Relaxed point defects in Mn4Si7 (P-4c2)

Each is one defect in a periodic cell, named by the atoms that it adds and removes. Nearby atoms may have rearranged, and its site needn't be the most stable one. Unless it was free, the lattice is the bulk crystal's, which may come from another functional.

One interstitial Cl atom (ClMn32Si56, net moment 1 μB), relaxed in r2SCAN with the lattice free:
89
Lattice="-5.5219 -5.5209 -0.036 -5.5068 5.5058 0.0174 -0.007 16.4558 -17.2125" pbc="T T T"
Si -9.158 15.327 -16.468
Si -3.652 15.305 -16.471
Si -1.915 17.491 -16.451
Si -7.431 17.475 -16.449
Mn -5.536 13.643 -16.177
Mn -5.536 19.152 -16.178
Si -4.567 11.762 -15.281
Si -6.499 15.521 -15.252
Si -1.024 15.52 -15.281
Si -4.555 17.265 -15.275
Mn -8.279 13.649 -15.164
Mn -2.798 13.642 -15.132
Si -4.654 9.043 -14.2
Mn -8.302 10.887 -14.132
Mn -2.793 10.882 -14.133
Si -6.449 12.722 -14.135
Si -0.944 12.707 -14.137
Si -4.617 14.541 -14.077
Mn -5.558 10.867 -13.147
Si -9.184 12.719 -13.066
Mn -5.538 16.362 -13.089
Si -7.47 9.042 -13.029
Si -3.709 12.613 -12.906
Si -7.347 14.623 -12.949
Mn -5.515 8.048 -12.236
Mn -5.558 13.594 -11.986
Si -3.771 10.022 -11.903
Si -7.409 11.777 -11.917
Si -1.726 11.762 -11.766
Si -9.367 10.017 -11.729
Mn -8.395 8.107 -10.931
Mn -2.793 8.193 -10.932
Si -5.621 11.022 -10.761
Si -4.651 6.585 -10.586
Cl -6.365 8.856 -10.445
Si -0.886 9.705 -10.45
Mn -2.88 10.95 -9.801
Mn -8.221 11.079 -9.763
Si -4.754 12.937 -9.809
Si -7.148 7.204 -8.88
Si -1.69 7.463 -8.93
Si -3.92 9.054 -8.938
Si -9.277 9.25 -8.856
Mn -5.479 5.476 -8.639
Mn -5.495 11.139 -8.508
Si -7.372 4.43 -7.881
Si -3.672 6.568 -7.783
Si -9.109 6.449 -7.683
Si -7.288 9.972 -7.73
Mn -5.506 2.748 -7.587
Mn -5.516 8.229 -7.434
Si -4.54 4.604 -6.593
Si -6.425 6.315 -6.577
Si -0.969 6.419 -6.561
Mn -8.273 8.25 -6.497
Mn -2.741 8.259 -6.493
Si -4.576 10.119 -6.548
Si -4.59 1.835 -5.463
Si -6.449 3.642 -5.475
Mn -8.265 5.484 -5.468
Mn -2.753 5.492 -5.444
Si -4.586 7.347 -5.439
Si -6.436 9.139 -5.416
Mn -5.523 -0.021 -4.468
Mn -5.508 5.471 -4.458
Si -7.405 1.741 -4.315
Si -9.145 3.715 -4.306
Si -3.631 3.716 -4.301
Si -7.387 7.235 -4.282
Mn -5.519 2.724 -3.422
Mn -5.509 8.233 -3.387
Si -3.858 0.828 -3.12
Si -7.169 4.616 -3.104
Si -1.669 4.623 -3.101
Si -3.85 6.339 -3.102
Mn -8.279 2.715 -2.304
Mn -2.762 2.72 -2.291
Si -4.679 -1.306 -1.869
Si -6.375 1.216 -1.867
Si -0.862 1.255 -1.824
Si -4.665 4.208 -1.843
Mn -8.285 -0.047 -1.199
Mn -2.768 -0.041 -1.192
Si -7.066 -1.958 -0.48
Si -9.519 1.853 -0.49
Si -4.014 1.858 -0.498
Si -7.031 3.557 -0.5
Mn -5.528 -0.054 -0.076
Mn -5.522 5.463 -0.051
